Relaxed structures: Fm-3m MgO(100) on I4/mcm SrS2(112)

6 cells of MgO(100) on 1 of SrS2(112), with [011] along [11-1]; the film is strained by −2.6% and −2.8% in the plane and +1.8% along its normal. The learned potential PET-MAD placed the film on the substrate, for up to three pairs of terminations. DFT then relaxed up to 6 Å on each side of the interface, with the rest of the substrate held and the rest of the film rigid, and the same atoms of each slab alone.

The interface (54 Mg, 54 O, 28 S and 14 Sr atoms), relaxed in r2SCAN+rVV10:
150
Lattice="5.7617 0 0 0 8.6307 0 0 0 51.2" pbc="T T F"
S 4.644 6.473 6.698
S 3.701 1.102 7.422
S 3.706 3.219 7.422
Sr 0.785 4.351 7.516
Sr 0.781 8.599 7.517
S 3.04 6.478 8.063
S 1.259 2.158 9.594
Sr 3.385 0.006 10.278
Sr 3.382 4.313 10.277
S 0.512 5.419 10.301
S 0.517 7.526 10.301
S 5.45 2.159 11.008
S 3.808 6.473 12.455
Sr 0.14 0 13.152
S 3.021 1.106 13.152
S 3.021 3.209 13.152
Sr 0.14 4.315 13.152
S 2.234 6.473 13.848
S 0.576 2.158 15.315
Sr 2.67 0 16.011
Sr 2.67 4.315 16.011
S 5.551 5.422 16.011
S 5.551 7.524 16.011
S 4.763 2.158 16.708
S 3.106 6.473 18.174
Sr 5.199 0 18.871
S 2.319 1.106 18.871
S 2.319 3.209 18.871
Sr 5.199 4.315 18.871
S 1.531 6.473 19.567
S 5.636 2.153 21.06
Sr 1.974 4.323 21.742
S 4.858 5.412 21.675
S 4.859 7.525 21.675
Sr 1.975 8.614 21.741
S 4.052 2.153 22.457
S 2.557 6.463 23.854
Sr 4.572 0.01 24.553
Sr 4.575 4.29 24.555
S 1.604 1.085 24.657
S 1.606 3.204 24.661
S 0.701 6.465 24.795
O 4.825 4.976 27.239
O 4.826 7.925 27.249
O 4.841 2.134 27.308
Mg 0.572 6.451 27.334
Mg 0.586 0.708 27.402
Mg 0.586 3.561 27.399
O 1.992 5.008 27.537
Mg 3.395 6.451 27.47
O 1.993 7.893 27.538
Mg 3.378 0.715 27.555
O 1.983 2.135 27.616
Mg 3.378 3.554 27.551
O 0.516 0.69 29.612
O 3.44 0.693 29.629
Mg 1.963 2.135 29.634
Mg 4.872 2.135 29.623
O 0.516 3.579 29.611
O 3.44 3.576 29.628
Mg 1.966 5.018 29.592
Mg 4.868 5.013 29.62
O 0.514 6.449 29.587
O 3.442 6.449 29.596
Mg 1.966 7.881 29.594
Mg 4.868 7.886 29.616
Mg 3.422 0.693 31.749
O 1.978 2.134 31.747
Mg 3.421 3.575 31.749
O 1.978 5.014 31.74
Mg 0.538 6.449 31.749
Mg 3.42 6.449 31.746
O 1.978 7.885 31.74
Mg 0.536 0.692 31.751
O 4.861 2.134 31.758
Mg 0.536 3.576 31.751
O 4.86 5.014 31.755
O 4.86 7.885 31.755
O 0.54 0.695 33.884
O 3.421 0.695 33.884
Mg 1.98 2.134 33.884
Mg 4.861 2.134 33.884
O 0.54 3.572 33.884
O 3.421 3.572 33.884
Mg 1.98 5.011 33.884
Mg 4.861 5.011 33.884
O 0.54 6.449 33.884
O 3.421 6.449 33.884
Mg 1.98 7.888 33.884
Mg 4.861 7.888 33.884
Mg 0.54 0.695 36.014
Mg 3.421 0.695 36.014
O 1.98 2.134 36.014
O 4.861 2.134 36.014
Mg 0.54 3.572 36.014
Mg 3.421 3.572 36.014
O 1.98 5.011 36.014
O 4.861 5.011 36.014
Mg 0.54 6.449 36.014
Mg 3.421 6.449 36.014
O 1.98 7.888 36.014
O 4.861 7.888 36.014
O 0.54 0.695 38.144
O 3.421 0.695 38.144
Mg 1.98 2.134 38.144
Mg 4.861 2.134 38.144
O 0.54 3.572 38.144
O 3.421 3.572 38.144
Mg 1.98 5.011 38.144
Mg 4.861 5.011 38.144
O 0.54 6.449 38.144
O 3.421 6.449 38.144
Mg 1.98 7.888 38.144
Mg 4.861 7.888 38.144
Mg 0.538 0.695 40.277
Mg 3.419 0.695 40.277
O 1.979 2.134 40.257
O 4.859 2.134 40.257
Mg 0.538 3.572 40.277
Mg 3.419 3.572 40.277
O 1.979 5.01 40.257
O 4.859 5.01 40.257
Mg 0.538 6.449 40.277
Mg 3.419 6.449 40.277
O 1.979 7.887 40.257
O 4.859 7.887 40.257
O 0.537 0.695 42.383
O 3.418 0.695 42.383
Mg 1.978 2.133 42.403
Mg 4.858 2.133 42.403
O 0.537 3.572 42.383
O 3.418 3.572 42.383
Mg 1.978 5.01 42.403
Mg 4.858 5.01 42.403
O 0.537 6.449 42.383
O 3.418 6.449 42.383
Mg 1.978 7.887 42.403
Mg 4.858 7.887 42.403
Mg 0.537 0.695 44.526
Mg 3.418 0.695 44.526
O 1.978 2.134 44.536
O 4.859 2.134 44.536
Mg 0.537 3.572 44.526
Mg 3.418 3.572 44.526
O 1.978 5.011 44.536
O 4.859 5.011 44.536
Mg 0.537 6.449 44.526
Mg 3.418 6.449 44.526
O 1.978 7.887 44.536
O 4.859 7.887 44.536

The strained slab of Fm-3m MgO(100) alone (54 Mg and 54 O atoms), relaxed in r2SCAN+rVV10:
108
Lattice="5.7617 0 0 0 8.6307 0 0 0 30.24" pbc="T T F"
Mg 0.558 0.692 6.595
Mg 3.439 0.692 6.595
O 1.998 2.13 6.557
O 4.879 2.13 6.557
Mg 0.558 3.569 6.595
Mg 3.439 3.569 6.595
O 1.998 5.007 6.557
O 4.879 5.007 6.557
Mg 0.558 6.446 6.595
Mg 3.439 6.446 6.595
O 1.998 7.884 6.557
O 4.879 7.884 6.557
O 0.558 0.692 8.719
O 3.439 0.692 8.719
Mg 1.999 2.13 8.713
Mg 4.879 2.13 8.713
O 0.558 3.569 8.719
O 3.439 3.569 8.719
Mg 1.999 5.007 8.713
Mg 4.879 5.007 8.713
O 0.558 6.446 8.719
O 3.439 6.446 8.719
Mg 1.999 7.884 8.713
Mg 4.879 7.884 8.713
Mg 0.558 0.692 10.854
Mg 3.439 0.692 10.854
O 1.999 2.13 10.854
O 4.88 2.13 10.854
Mg 0.558 3.569 10.854
Mg 3.439 3.569 10.854
O 1.999 5.007 10.854
O 4.88 5.007 10.854
Mg 0.558 6.446 10.854
Mg 3.439 6.446 10.854
O 1.999 7.884 10.854
O 4.88 7.884 10.854
O 0.558 0.692 12.99
O 3.439 0.692 12.99
Mg 1.999 2.13 12.99
Mg 4.88 2.13 12.99
O 0.558 3.569 12.99
O 3.439 3.569 12.99
Mg 1.999 5.007 12.99
Mg 4.88 5.007 12.99
O 0.558 6.446 12.99
O 3.439 6.446 12.99
Mg 1.999 7.884 12.99
Mg 4.88 7.884 12.99
Mg 0.558 0.692 15.12
Mg 3.439 0.692 15.12
O 1.999 2.13 15.12
O 4.88 2.13 15.12
Mg 0.558 3.569 15.12
Mg 3.439 3.569 15.12
O 1.999 5.007 15.12
O 4.88 5.007 15.12
Mg 0.558 6.446 15.12
Mg 3.439 6.446 15.12
O 1.999 7.884 15.12
O 4.88 7.884 15.12
O 0.558 0.692 17.25
O 3.439 0.692 17.25
Mg 1.999 2.13 17.25
Mg 4.88 2.13 17.25
O 0.558 3.569 17.25
O 3.439 3.569 17.25
Mg 1.999 5.007 17.25
Mg 4.88 5.007 17.25
O 0.558 6.446 17.25
O 3.439 6.446 17.25
Mg 1.999 7.884 17.25
Mg 4.88 7.884 17.25
Mg 0.557 0.692 19.383
Mg 3.438 0.692 19.383
O 1.997 2.13 19.363
O 4.878 2.13 19.363
Mg 0.557 3.568 19.383
Mg 3.438 3.568 19.383
O 1.997 5.007 19.363
O 4.878 5.007 19.363
Mg 0.557 6.445 19.383
Mg 3.438 6.445 19.383
O 1.997 7.884 19.363
O 4.878 7.884 19.363
O 0.556 0.691 21.489
O 3.437 0.691 21.489
Mg 1.996 2.13 21.509
Mg 4.877 2.13 21.509
O 0.556 3.568 21.489
O 3.437 3.568 21.489
Mg 1.996 5.007 21.509
Mg 4.877 5.007 21.509
O 0.556 6.445 21.489
O 3.437 6.445 21.489
Mg 1.996 7.884 21.509
Mg 4.877 7.884 21.509
Mg 0.556 0.692 23.631
Mg 3.437 0.692 23.631
O 1.996 2.13 23.641
O 4.877 2.13 23.641
Mg 0.556 3.568 23.631
Mg 3.437 3.568 23.631
O 1.996 5.007 23.641
O 4.877 5.007 23.641
Mg 0.556 6.445 23.631
Mg 3.437 6.445 23.631
O 1.996 7.884 23.641
O 4.877 7.884 23.641
